Relaxed structures from a DFT study of Sn on Si's site at the C core of the basal 30° Shockley partial in SiC (P63mc)

They can include metastable forms and reference structures, such as a clean host or a free molecule. Learned potentials proposed many of the starting structures, and made any amorphous part.

The defect in the dipole's cell (C448Si447Sn, charge -2), relaxed in r2SCAN:
896
Lattice="19.1785 -20.1684 -0.681 18.2296 20.1684 0.7312 0 0 12.3107" pbc="T T T"
Si 20.821 -2.2 0.132
C 15.417 -0.335 0.091
Si 11.863 0.245 0.075
C 17.268 -17.956 0.19
Si 20.832 -17.33 0.194
C 20.9 -5.353 0.242
Si 19.108 -4.731 0.229
C 19.057 -2.836 0.157
C 24.434 -2.799 0.185
Si 15.499 -2.226 0.197
Si 26.21 -2.136 0.196
C 15.553 -15.434 0.289
C 20.887 -15.439 0.251
Si 19.115 -14.811 0.263
C 19.145 -12.913 0.299
C 24.505 -12.923 0.32
Si 15.59 -12.293 0.332
Si 20.929 -12.292 0.299
C 15.595 -10.407 0.329
C 20.934 -10.397 0.306
Si 17.372 -9.776 0.306
Si 22.715 -9.762 0.325
C 17.365 -7.883 0.286
C 22.708 -7.859 0.317
Si 15.586 -7.269 0.3
Si 20.92 -7.245 0.284
C 15.569 -5.386 0.274
Si 13.789 -4.773 0.321
Si 24.475 -4.695 0.278
C 13.757 -2.892 0.293
C 13.809 -12.906 0.371
C 10.258 -10.395 0.432
C 26.289 -10.399 0.384
Si 12.039 -9.78 0.38
Si 28.07 -9.764 0.449
C 12.033 -7.899 0.359
Si 10.252 -7.293 0.423
Si 26.285 -7.208 0.391
C 10.247 -5.424 0.432
C 26.282 -5.297 0.358
Si 10.247 -2.336 0.371
C 28.067 -7.851 0.474
Si 8.475 -4.792 0.502
Si 29.896 -4.696 0.541
C 8.48 -2.915 0.545
C 31.673 -5.349 0.594
C 29.94 -2.8 0.601
Si 8.645 0.246 0.619
C 3.214 -2.846 0.667
Si 4.99 -2.219 0.655
Si 31.754 -2.188 0.688
C 5.056 -0.327 0.759
C 31.879 -0.297 0.836
Si 3.313 0.318 0.779
Si 35.419 0.326 0.835
Si 30.144 0.348 0.91
C 3.421 2.205 0.871
Si 7.044 2.791 0.934
C 8.842 2.116 0.985
C 30.201 2.243 1.026
Si 33.74 2.846 0.962
C 7.089 4.689 0.995
Si 5.302 5.339 0.966
Si 7.112 7.862 1.044
Si 28.482 2.971 1.143
Si 10.696 5.299 1.117
Si 32.021 5.37 1.074
C 10.692 7.216 1.124
C 12.497 4.685 1.247
C 28.49 4.827 1.165
Si 26.712 5.418 1.243
C 26.71 7.295 1.235
Si 12.472 7.859 1.204
Si 28.491 7.9 1.177
C 12.464 9.759 1.213
Si 24.926 10.396 1.231
C 24.926 12.275 1.228
Si 12.472 12.927 1.245
C 24.997 2.252 1.315
Si 12.52 2.784 1.333
C 23.181 4.753 1.322
Si 16.078 5.35 1.32
Si 21.405 5.372 1.34
C 16.054 7.247 1.279
C 21.384 7.264 1.309
Si 17.829 7.876 1.302
Si 23.155 7.895 1.286
C 17.818 9.765 1.29
C 23.149 9.774 1.267
Si 14.248 10.393 1.258
Si 19.597 10.4 1.291
C 14.253 12.293 1.279
C 19.602 12.292 1.299
Si 17.827 12.917 1.306
Si 23.157 12.907 1.272
C 17.851 14.804 1.338
C 23.171 14.788 1.304
Si 16.08 15.441 1.336
Si 21.407 15.431 1.338
Si 25.076 0.353 1.436
C 14.339 2.185 1.408
C 19.707 2.216 1.423
Si 17.918 2.837 1.418
Si 23.224 2.865 1.37
C 17.866 4.726 1.353
C 16.13 17.334 1.398
Si 17.92 17.967 1.415
C 23.345 -0.297 1.525
Si 19.814 0.32 1.532
C 17.999 19.859 1.494
C 18.072 -0.323 1.572
Si 14.457 0.291 1.593
C 19.928 -17.958 1.718
Si 18.164 -17.329 1.738
C 16.405 -2.853 1.732
C 21.734 -2.823 1.694
Si 18.158 -2.212 1.685
Si 23.504 -2.18 1.689
C 12.666 -0.363 1.701
C 18.216 -15.439 1.796
Si 16.448 -14.81 1.828
Si 21.792 -14.817 1.8
C 21.823 -12.915 1.836
Si 18.256 -12.294 1.842
C 18.263 -10.403 1.844
Si 20.041 -9.77 1.841
C 14.697 -7.887 1.849
C 20.033 -7.872 1.825
Si 18.251 -7.257 1.817
C 18.231 -5.368 1.781
C 23.584 -5.333 1.819
Si 16.447 -4.745 1.793
Si 21.785 -4.718 1.775
C 27.207 -2.719 1.815
Si 12.834 -2.247 1.813
C 16.476 -12.914 1.863
Si 12.929 -12.281 1.92
Si 23.609 -12.294 1.856
C 12.929 -10.402 1.911
C 23.611 -10.393 1.87
Si 14.705 -9.778 1.871
Si 25.394 -9.758 1.914
C 25.389 -7.845 1.919
Si 12.914 -7.277 1.887
Si 23.599 -7.229 1.861
C 12.896 -5.394 1.873
Si 27.192 -4.652 1.903
Si 9.365 -9.78 1.98
C 9.361 -7.904 1.968
Si 7.588 -7.28 2.027
Si 28.965 -7.22 2.031
C 28.976 -5.315 2.049
Si 11.116 -4.77 1.954
C 11.074 -2.849 1.971
C 7.595 -5.405 2.052
Si 5.835 -4.751 2.109
Si 7.658 -2.259 2.127
Si 29.053 -2.156 2.142
Si 32.581 -4.72 2.157
C 5.871 -2.859 2.168
C 32.631 -2.824 2.226
Si 2.343 -2.205 2.217
C 7.81 -0.369 2.212
Si 34.431 -2.197 2.264
C 2.412 -0.313 2.295
Si 0.661 0.324 2.315
Si 6.012 0.292 2.283
Si 27.636 0.551 2.347
C 34.518 -0.305 2.364
Si 32.762 0.333 2.401
C 6.121 2.177 2.442
Si 4.338 2.822 2.427
C 29.273 -0.292 2.454
C 32.844 2.22 2.496
C 4.394 4.716 2.488
Si 9.776 2.728 2.609
Si 31.093 2.861 2.567
C 9.791 4.649 2.621
C 31.126 4.75 2.618
Si 7.998 5.311 2.558
C 8.011 7.226 2.588
C 27.618 2.369 2.706
Si 29.373 5.414 2.698
C 29.379 7.293 2.709
Si 9.793 7.853 2.653
C 9.788 9.76 2.677
Si 11.568 10.398 2.742
Si 25.852 2.917 2.826
C 25.826 4.79 2.8
Si 13.394 5.33 2.789
Si 24.055 5.395 2.845
C 13.376 7.234 2.756
C 18.722 7.255 2.847
C 24.043 7.28 2.823
Si 15.155 7.868 2.806
Si 20.494 7.884 2.845
Si 25.819 7.9 2.78
C 15.144 9.761 2.803
C 20.486 9.77 2.829
C 25.815 9.774 2.762
Si 16.925 10.396 2.826
Si 22.262 10.401 2.811
C 11.569 12.305 2.769
C 16.931 12.291 2.84
C 22.266 12.289 2.813
Si 15.152 12.918 2.827
Si 20.494 12.916 2.839
C 11.607 2.134 2.875
C 22.356 2.23 2.928
Si 15.239 2.823 2.935
Si 20.578 2.848 2.948
C 15.192 4.714 2.858
C 20.527 4.736 2.891
Si 18.746 5.361 2.885
C 15.177 14.809 2.86
C 20.514 14.8 2.871
Si 18.747 15.437 2.887
C 18.792 17.329 2.944
C 26.054 -0.247 2.991
Si 22.451 0.336 3.045
C 17.039 2.205 2.965
C 15.416 -0.34 3.12
C 20.708 -0.312 3.089
Si 17.159 0.308 3.08
C 19.059 -2.837 3.238
Si 20.821 -2.199 3.212
C 17.268 -17.956 3.268
Si 20.834 -17.332 3.269
C 20.888 -15.44 3.328
Si 19.115 -14.812 3.341
C 15.568 -5.383 3.347
C 20.9 -5.354 3.321
Si 19.11 -4.731 3.308
C 13.753 -2.879 3.332
C 24.45 -2.786 3.261
Si 15.5 -2.229 3.255
Si 26.238 -2.116 3.28
Si 11.793 0.251 3.277
C 15.554 -15.434 3.366
C 13.81 -12.906 3.449
C 19.146 -12.913 3.377
C 24.503 -12.92 3.398
Si 15.59 -12.293 3.409
Si 20.929 -12.292 3.376
C 15.595 -10.407 3.404
C 20.935 -10.398 3.383
Si 17.372 -9.776 3.383
Si 22.715 -9.763 3.403
C 12.032 -7.901 3.436
C 17.365 -7.882 3.362
C 22.707 -7.861 3.395
Si 15.585 -7.268 3.377
Si 20.92 -7.246 3.362
C 26.284 -5.297 3.433
Si 13.788 -4.768 3.386
Si 24.481 -4.688 3.355
C 10.257 -10.394 3.51
C 26.289 -10.399 3.462
Si 12.038 -9.781 3.456
Si 28.07 -9.763 3.526
Si 10.252 -7.292 3.491
Si 26.286 -7.208 3.467
C 10.247 -5.422 3.501
C 28.067 -7.851 3.551
Si 8.475 -4.793 3.59
Si 29.894 -4.697 3.624
Si 10.23 -2.32 3.608
C 31.672 -5.349 3.673
C 8.474 -2.92 3.653
C 3.217 -2.845 3.738
C 29.935 -2.802 3.691
Si 4.996 -2.219 3.723
Si 31.749 -2.184 3.773
C 5.077 -0.327 3.798
Si 3.324 0.317 3.835
Si 8.589 0.264 3.847
C 31.859 -0.293 3.932
Si 35.421 0.326 3.914
C 3.425 2.203 3.946
Si 30.104 0.356 4.005
Si 7.033 2.806 4.019
Si 33.741 2.846 4.039
Si 5.299 5.343 4.043
C 8.812 2.141 4.079
C 30.204 2.241 4.11
C 7.082 4.699 4.074
Si 7.112 7.863 4.121
C 10.218 -0.507 4.153
Si 28.476 2.927 4.23
C 28.485 4.802 4.247
Si 10.698 5.302 4.191
Si 32.022 5.371 4.151
C 10.693 7.218 4.2
C 12.504 4.694 4.317
Si 26.714 5.412 4.321
C 26.711 7.292 4.313
Si 12.473 7.859 4.278
Si 28.49 7.902 4.255
C 12.465 9.759 4.289
C 23.15 9.775 4.345
Si 14.249 10.394 4.335
Si 24.927 10.398 4.308
C 24.928 12.279 4.304
Si 12.472 12.927 4.322
Si 23.157 12.909 4.347
C 24.997 2.262 4.39
Si 12.538 2.8 4.401
Si 23.225 2.866 4.445
C 17.865 4.725 4.43
C 23.181 4.754 4.399
Si 16.077 5.349 4.397
Si 21.405 5.372 4.418
C 16.053 7.247 4.356
C 21.384 7.264 4.386
Si 17.828 7.876 4.379
Si 23.155 7.895 4.363
C 17.818 9.765 4.368
Si 19.596 10.399 4.369
C 14.253 12.293 4.356
C 19.602 12.291 4.377
Si 17.827 12.917 4.384
C 17.851 14.804 4.416
C 23.172 14.79 4.377
Si 16.08 15.44 4.414
Si 21.408 15.432 4.413
Si 25.115 0.371 4.498
C 14.36 2.191 4.478
C 19.705 2.215 4.501
Si 17.917 2.836 4.496
C 16.131 17.333 4.475
Si 17.92 17.967 4.494
C 18.056 -0.322 4.645
C 23.365 -0.288 4.586
Si 14.547 0.295 4.642
Si 19.806 0.32 4.608
C 17.999 19.859 4.573
C 12.859 -0.375 4.705
C 19.932 -17.959 4.796
Si 18.166 -17.33 4.816
C 16.395 -2.85 4.806
C 21.738 -2.82 4.77
Si 18.152 -2.211 4.761
Si 23.509 -2.173 4.762
C 18.217 -15.439 4.874
Si 16.449 -14.81 4.906
Si 21.789 -14.814 4.878
C 16.475 -12.914 4.941
C 21.821 -12.912 4.914
Si 18.257 -12.294 4.92
Si 23.608 -12.293 4.934
C 18.262 -10.403 4.921
C 23.612 -10.393 4.948
Si 14.71 -9.783 4.948
Si 20.041 -9.77 4.919
C 14.707 -7.899 4.926
C 20.032 -7.872 4.903
Si 18.249 -7.256 4.895
Si 23.599 -7.229 4.936
C 12.928 -5.429 4.944
C 18.228 -5.367 4.858
C 23.585 -5.333 4.893
Si 16.443 -4.744 4.87
Si 21.787 -4.716 4.852
C 27.198 -2.73 4.897
Si 12.882 -2.268 4.874
Si 12.929 -12.279 4.997
C 12.93 -10.4 4.989
Si 25.394 -9.756 4.991
C 9.364 -7.894 5.046
C 25.389 -7.843 4.996
Si 12.93 -7.295 4.962
Si 11.156 -4.84 5.025
Si 27.189 -4.655 4.981
C 11.172 -3.009 5.032
Si 9.367 -9.774 5.058
Si 7.587 -7.28 5.105
Si 28.965 -7.221 5.109
C 7.589 -5.407 5.131
C 28.973 -5.319 5.127
Si 5.827 -4.756 5.186
Si 32.583 -4.721 5.234
C 5.843 -2.87 5.246
Si 7.602 -2.248 5.207
Si 29.024 -2.144 5.221
C 32.636 -2.828 5.301
Si 2.351 -2.205 5.293
Si 34.433 -2.197 5.341
C 7.616 -0.356 5.306
C 2.434 -0.313 5.37
C 34.525 -0.306 5.439
Si 0.671 0.322 5.392
Si 5.926 0.308 5.372
C 29.16 -0.262 5.515
Si 32.773 0.335 5.47
C 6.099 2.192 5.521
Si 4.329 2.832 5.506
C 32.847 2.221 5.573
Si 31.097 2.863 5.642
C 4.388 4.723 5.566
Si 7.999 5.313 5.635
Si 9.797 2.746 5.675
C 9.798 4.66 5.697
C 31.127 4.751 5.695
C 8.01 7.228 5.667
Si 9.792 7.856 5.729
C 27.589 2.372 5.78
Si 29.375 5.416 5.767
C 13.377 7.243 5.831
C 29.38 7.294 5.783
C 9.787 9.762 5.754
C 25.816 9.776 5.839
Si 11.569 10.398 5.819
C 11.569 12.304 5.846
C 10.251 -0.509 5.899
C 11.644 2.157 5.928
Si 25.838 2.928 5.901
C 15.19 4.717 5.937
C 25.821 4.797 5.879
Si 13.395 5.344 5.863
Si 24.052 5.399 5.923
C 18.722 7.255 5.925
C 24.043 7.283 5.9
Si 15.155 7.871 5.883
Si 20.494 7.884 5.923
Si 25.82 7.901 5.857
C 15.145 9.763 5.881
C 20.486 9.77 5.907
Si 16.926 10.397 5.904
Si 22.262 10.402 5.888
C 16.931 12.292 5.918
C 22.267 12.29 5.89
Si 15.152 12.918 5.905
Si 20.494 12.916 5.916
C 15.178 14.808 5.937
C 20.516 14.801 5.948
C 25.948 -0.285 6.046
C 17.038 2.207 6.047
C 22.359 2.23 6.005
Si 15.236 2.826 6.015
Si 20.578 2.847 6.026
C 20.528 4.736 5.968
Si 18.746 5.36 5.963
Si 18.748 15.438 5.964
C 18.796 17.331 6.022
Si 11.893 0.261 6.14
Si 22.46 0.336 6.113
Si 27.591 0.555 6.143
C 15.426 -0.335 6.213
C 20.711 -0.311 6.164
Si 17.163 0.311 6.17
C 17.268 -17.956 6.346
Si 20.834 -17.331 6.349
C 19.057 -2.835 6.313
C 24.433 -2.799 6.341
Si 15.503 -2.226 6.34
Si 20.821 -2.199 6.288
C 15.553 -15.434 6.444
C 20.888 -15.44 6.406
Si 19.115 -14.812 6.419
C 17.365 -7.883 6.441
Si 20.92 -7.245 6.44
C 15.57 -5.385 6.427
C 20.9 -5.353 6.398
Si 19.109 -4.73 6.385
Si 24.475 -4.695 6.433
C 13.761 -2.891 6.413
Si 26.21 -2.136 6.352
C 13.81 -12.905 6.527
C 19.146 -12.913 6.455
C 24.503 -12.921 6.475
Si 15.59 -12.293 6.488
Si 20.929 -12.292 6.454
C 15.595 -10.406 6.485
C 20.935 -10.397 6.461
C 26.288 -10.396 6.538
Si 12.038 -9.779 6.535
Si 17.373 -9.776 6.461
Si 22.715 -9.762 6.48
C 12.033 -7.896 6.515
C 22.708 -7.859 6.472
Si 15.586 -7.268 6.455
Si 26.285 -7.208 6.546
C 26.281 -5.297 6.513
Si 13.791 -4.772 6.461
Si 10.252 -2.311 6.502
C 10.258 -10.394 6.587
Si 28.07 -9.762 6.604
C 28.067 -7.851 6.629
Si 10.254 -7.287 6.578
C 10.25 -5.413 6.585
C 31.673 -5.349 6.75
Si 8.479 -4.785 6.656
Si 29.896 -4.696 6.696
C 8.488 -2.906 6.698
C 3.217 -2.845 6.821
C 29.939 -2.8 6.757
Si 4.995 -2.219 6.808
Si 31.754 -2.188 6.843
Si 8.672 0.258 6.756
C 5.073 -0.327 6.906
Si 3.323 0.317 6.931
C 31.879 -0.297 6.991
Si 35.42 0.326 6.991
C 3.424 2.204 7.026
Si 30.144 0.348 7.065
C 8.845 2.13 7.137
Si 7.046 2.795 7.086
Si 33.74 2.846 7.117
Si 5.3 5.341 7.12
C 30.201 2.243 7.181
C 7.087 4.694 7.15
Si 32.021 5.37 7.229
Si 7.11 7.868 7.198
Si 28.482 2.971 7.299
C 28.49 4.827 7.321
Si 10.692 5.315 7.27
C 10.69 7.227 7.278
Si 28.491 7.9 7.333
C 12.502 4.72 7.389
Si 26.712 5.418 7.398
C 16.052 7.248 7.435
C 26.71 7.295 7.391
Si 12.473 7.862 7.356
Si 23.155 7.895 7.441
C 12.466 9.761 7.367
C 17.818 9.766 7.445
C 23.149 9.774 7.422
Si 14.249 10.394 7.413
Si 19.597 10.4 7.447
Si 24.926 10.396 7.385
C 14.253 12.294 7.434
C 24.926 12.276 7.38
Si 12.472 12.927 7.4
Si 23.157 12.908 7.426
C 24.997 2.253 7.471
Si 12.527 2.835 7.464
Si 23.223 2.865 7.526
C 17.864 4.727 7.509
C 23.181 4.753 7.477
Si 16.076 5.351 7.476
Si 21.404 5.372 7.496
C 21.384 7.264 7.464
Si 17.828 7.877 7.457
C 19.602 12.292 7.454
Si 17.827 12.917 7.462
C 17.851 14.805 7.493
C 23.172 14.79 7.458
Si 16.08 15.441 7.492
Si 21.408 15.432 7.492
Si 25.076 0.353 7.592
C 14.34 2.195 7.559
C 19.705 2.216 7.579
Si 17.917 2.837 7.575
C 16.13 17.334 7.553
Si 17.92 17.967 7.571
C 18 19.859 7.649
C 12.772 -0.406 7.671
C 18.062 -0.322 7.726
C 23.344 -0.297 7.681
Si 14.493 0.298 7.712
Si 19.809 0.321 7.688
Si 18.153 -2.211 7.84
Si 23.503 -2.18 7.845
C 19.929 -17.958 7.873
Si 18.165 -17.329 7.893
C 18.229 -5.367 7.936
Si 16.444 -4.743 7.948
Si 21.784 -4.718 7.931
C 16.398 -2.849 7.886
C 21.733 -2.822 7.85
Si 12.85 -2.258 7.933
C 18.217 -15.439 7.951
Si 16.449 -14.81 7.983
Si 21.792 -14.818 7.955
C 16.476 -12.914 8.018
C 21.823 -12.915 7.992
Si 18.257 -12.293 7.998
Si 23.608 -12.293 8.012
C 18.263 -10.402 7.999
C 23.611 -10.393 8.026
Si 14.705 -9.776 8.026
Si 20.041 -9.77 7.996
C 14.695 -7.884 8.004
C 20.033 -7.872 7.98
Si 12.914 -7.27 8.041
Si 18.25 -7.256 7.973
Si 23.598 -7.229 8.016
C 12.896 -5.382 8.023
C 23.583 -5.333 7.974
C 27.207 -2.72 7.971
Si 12.929 -12.28 8.076
C 12.929 -10.4 8.066
Si 9.366 -9.778 8.134
Si 25.394 -9.756 8.069
C 9.361 -7.902 8.121
C 25.388 -7.844 8.074
Si 11.114 -4.756 8.108
Si 27.192 -4.652 8.058
C 11.069 -2.817 8.126
Si 7.587 -7.282 8.179
Si 28.965 -7.22 8.186
C 7.594 -5.409 8.201
C 28.976 -5.315 8.204
Si 5.835 -4.751 8.263
Si 32.581 -4.72 8.313
C 5.872 -2.858 8.321
Si 7.662 -2.263 8.28
Si 29.053 -2.156 8.297
C 32.631 -2.824 8.381
Si 2.345 -2.205 8.37
Si 34.431 -2.197 8.419
C 7.829 -0.37 8.363
C 2.416 -0.313 8.447
Si 6.019 0.292 8.435
C 34.518 -0.306 8.519
Si 0.663 0.324 8.469
Si 27.636 0.551 8.502
C 29.273 -0.292 8.609
Si 32.762 0.333 8.556
C 6.124 2.178 8.595
Si 4.339 2.821 8.582
C 4.395 4.716 8.644
C 32.844 2.219 8.651
Si 31.094 2.861 8.723
Si 7.986 5.331 8.713
C 8.004 7.239 8.744
Si 9.753 2.785 8.757
C 9.771 4.689 8.775
C 31.126 4.75 8.773
Si 9.79 7.859 8.808
C 9.787 9.764 8.833
C 27.618 2.369 8.862
Si 13.394 5.343 8.945
Si 29.373 5.414 8.853
C 13.376 7.242 8.912
C 29.379 7.293 8.864
Si 25.82 7.9 8.935
C 25.815 9.775 8.917
Si 11.569 10.398 8.898
C 11.569 12.305 8.924
C 11.586 2.34 8.999
Si 25.852 2.918 8.981
C 15.188 4.716 9.015
C 20.526 4.736 9.046
C 25.826 4.79 8.955
Si 18.744 5.36 9.041
Si 24.055 5.395 9.001
C 18.721 7.255 9.003
C 24.044 7.28 8.978
Si 15.155 7.871 8.962
Si 20.494 7.884 9.001
C 15.145 9.763 8.959
C 20.486 9.77 8.984
Si 16.926 10.397 8.982
Si 22.262 10.402 8.966
C 16.931 12.292 8.995
C 22.266 12.289 8.967
Si 15.152 12.919 8.983
Si 20.494 12.916 8.994
C 15.178 14.809 9.015
C 20.515 14.801 9.025
Si 18.747 15.437 9.042
C 26.054 -0.247 9.146
C 17.035 2.206 9.122
C 22.355 2.23 9.083
Si 15.233 2.823 9.093
Si 20.576 2.847 9.104
C 18.793 17.329 9.099
C 20.702 -0.312 9.246
Si 17.149 0.31 9.241
Si 22.448 0.336 9.2
C 15.401 -0.334 9.281
C 17.268 -17.956 9.423
Si 20.834 -17.331 9.424
C 19.053 -2.835 9.394
C 24.45 -2.786 9.417
Si 15.493 -2.224 9.412
Si 20.817 -2.199 9.368
Si 26.238 -2.116 9.436
Sn 11.714 0.252 9.383
C 15.554 -15.434 9.521
C 20.888 -15.44 9.484
Si 19.115 -14.812 9.496
C 19.146 -12.913 9.532
Si 20.929 -12.292 9.531
C 20.934 -10.397 9.538
Si 17.372 -9.775 9.538
C 17.364 -7.881 9.517
Si 15.585 -7.266 9.533
Si 20.92 -7.245 9.518
C 15.566 -5.38 9.502
C 20.898 -5.353 9.477
Si 13.786 -4.763 9.54
Si 19.107 -4.73 9.464
Si 24.481 -4.688 9.51
C 13.745 -2.871 9.486
C 13.81 -12.905 9.604
C 24.501 -12.919 9.554
Si 15.59 -12.293 9.564
C 15.595 -10.406 9.559
C 26.288 -10.396 9.619
Si 12.039 -9.779 9.611
Si 22.715 -9.763 9.558
C 12.033 -7.897 9.591
C 22.707 -7.86 9.551
Si 10.253 -7.291 9.645
Si 26.286 -7.208 9.623
C 26.284 -5.297 9.589
C 10.257 -10.393 9.665
Si 28.07 -9.762 9.682
C 28.067 -7.851 9.707
C 10.246 -5.42 9.654
Si 8.465 -4.808 9.745
C 31.672 -5.349 9.828
Si 29.894 -4.697 9.779
C 8.45 -2.946 9.809
C 29.935 -2.802 9.847
Si 10.197 -2.355 9.798
C 3.217 -2.845 9.893
Si 4.995 -2.219 9.878
Si 31.749 -2.184 9.928
C 5.076 -0.326 9.95
Si 3.322 0.317 9.988
Si 8.544 0.262 10.027
C 31.859 -0.293 10.088
Si 35.422 0.326 10.068
C 3.425 2.204 10.1
Si 30.104 0.356 10.16
C 8.812 2.142 10.23
Si 7.029 2.809 10.175
Si 33.741 2.846 10.194
C 7.079 4.703 10.229
Si 5.297 5.345 10.2
C 30.204 2.241 10.265
Si 10.693 5.314 10.349
Si 32.022 5.371 10.306
Si 7.109 7.867 10.278
Si 28.476 2.927 10.385
C 28.485 4.802 10.402
C 10.69 7.226 10.357
Si 12.473 7.86 10.437
Si 28.49 7.902 10.41
C 12.466 9.76 10.446
C 10.07 -0.604 10.471
C 24.997 2.262 10.545
C 12.506 4.723 10.486
Si 26.714 5.412 10.476
C 16.052 7.247 10.513
C 21.384 7.264 10.542
C 26.711 7.293 10.468
Si 17.828 7.876 10.535
Si 23.155 7.895 10.518
C 17.818 9.766 10.523
C 23.149 9.774 10.5
Si 14.249 10.394 10.491
Si 19.596 10.399 10.525
Si 24.927 10.397 10.463
C 14.253 12.294 10.511
C 19.602 12.292 10.532
C 24.927 12.278 10.458
Si 12.472 12.927 10.478
Si 17.827 12.917 10.54
Si 23.157 12.908 10.502
C 23.172 14.79 10.531
C 14.344 2.188 10.634
Si 12.532 2.841 10.565
Si 23.224 2.866 10.6
C 17.863 4.725 10.587
C 23.181 4.754 10.554
Si 16.074 5.349 10.554
Si 21.405 5.372 10.573
C 17.852 14.804 10.571
Si 16.081 15.441 10.569
Si 21.407 15.432 10.568
C 16.131 17.334 10.63
Si 17.921 17.967 10.648
C 23.364 -0.288 10.741
Si 25.114 0.371 10.653
C 19.703 2.215 10.657
Si 17.913 2.835 10.653
C 18 19.859 10.727
C 18.045 -0.321 10.806
Si 14.541 0.287 10.829
Si 19.799 0.319 10.766
C 21.737 -2.82 10.924
Si 18.146 -2.211 10.918
Si 23.508 -2.173 10.917
C 19.931 -17.959 10.951
Si 18.165 -17.33 10.971
C 18.217 -15.439 11.029
Si 21.788 -14.812 11.034
C 18.225 -5.366 11.014
C 23.585 -5.333 11.049
Si 16.439 -4.742 11.027
Si 21.786 -4.716 11.007
C 16.387 -2.846 10.966
C 12.898 -0.436 11.025
Si 16.448 -14.81 11.061
C 16.475 -12.913 11.096
C 21.821 -12.912 11.07
Si 18.256 -12.293 11.075
Si 23.607 -12.293 11.091
C 12.93 -10.4 11.143
C 18.262 -10.402 11.076
C 23.611 -10.393 11.104
Si 14.71 -9.782 11.104
Si 20.041 -9.77 11.074
Si 25.394 -9.756 11.148
C 14.708 -7.899 11.081
C 20.031 -7.872 11.058
Si 12.932 -7.293 11.119
Si 18.248 -7.256 11.051
Si 23.599 -7.229 11.092
C 12.931 -5.426 11.103
Si 27.19 -4.655 11.136
C 27.198 -2.73 11.052
Si 12.887 -2.296 11.063
Si 12.929 -12.279 11.152
Si 9.367 -9.775 11.212
C 9.364 -7.895 11.2
C 25.389 -7.843 11.152
Si 11.154 -4.852 11.186
C 11.169 -3.026 11.204
Si 7.586 -7.285 11.262
Si 28.965 -7.221 11.265
C 7.585 -5.416 11.289
C 28.974 -5.319 11.283
Si 5.824 -4.758 11.343
Si 32.583 -4.721 11.39
C 5.835 -2.873 11.404
Si 7.59 -2.252 11.365
Si 2.35 -2.205 11.449
Si 29.024 -2.144 11.377
C 32.636 -2.828 11.456
Si 34.433 -2.197 11.496
C 7.577 -0.356 11.484
C 2.432 -0.313 11.524
Si 0.67 0.323 11.546
Si 5.902 0.311 11.536
C 34.525 -0.306 11.593
Si 32.774 0.335 11.625
C 29.161 -0.262 11.67
C 6.095 2.194 11.678
C 32.847 2.221 11.728
Si 4.326 2.835 11.662
C 4.387 4.725 11.722
Si 9.791 2.74 11.833
Si 31.098 2.863 11.797
C 31.127 4.751 11.85
Si 7.999 5.312 11.79
C 8.01 7.227 11.821
C 27.59 2.373 11.935
C 9.796 4.656 11.852
Si 29.375 5.416 11.922
C 29.38 7.294 11.938
Si 9.792 7.855 11.887
C 9.787 9.762 11.911
C 25.821 4.797 12.034
Si 13.394 5.341 12.033
C 13.377 7.241 11.995
Si 15.155 7.87 12.041
Si 25.82 7.901 12.012
C 15.145 9.763 12.036
C 25.816 9.776 11.994
Si 11.569 10.398 11.976
Si 22.262 10.402 12.044
C 11.569 12.304 12.002
C 22.267 12.29 12.045
C 10.219 -0.537 12.107
C 11.633 2.145 12.082
Si 25.838 2.928 12.056
C 15.189 4.714 12.095
C 20.528 4.736 12.123
Si 18.746 5.36 12.118
Si 24.052 5.399 12.078
C 18.722 7.255 12.08
C 24.042 7.283 12.055
Si 20.494 7.884 12.078
C 20.486 9.77 12.062
Si 16.926 10.397 12.06
C 16.931 12.292 12.073
Si 15.152 12.918 12.061
Si 20.495 12.916 12.072
C 15.178 14.808 12.093
C 20.516 14.801 12.103
Si 18.748 15.438 12.12
C 25.948 -0.285 12.201
C 17.034 2.206 12.204
C 22.359 2.23 12.16
Si 15.23 2.821 12.172
Si 20.578 2.847 12.18
C 18.795 17.33 12.177
C 20.711 -0.312 12.318
Si 17.156 0.31 12.341
Si 22.46 0.336 12.267
Si 27.591 0.555 12.298
